Relaxed surfaces of CZr2In2 (P-3m1)

Miller indices refer to the conventional cell with roughly a = 3.4 Å, c = 9.8 Å. A slab's termination, or an adsorbate's site, needn't be the most stable one. Unless it was free, the lattice is the bulk crystal's, which may come from another functional.

A (0001) slab (2 C, 4 In and 4 Zr atoms), relaxed in r2SCAN:
10
Lattice="3.4035 0 0 -1.7017 2.9475 0 0 0 31.9292" pbc="T T F"
In 0 1.965 7.45
Zr 1.702 0.982 9.91
C 0 0 11.149
Zr 0 1.965 12.371
In 1.702 0.982 14.803
In 0 1.965 17.126
Zr 1.702 0.982 19.559
C 0 0 20.78
Zr 0 1.965 22.02
In 1.702 0.982 24.479
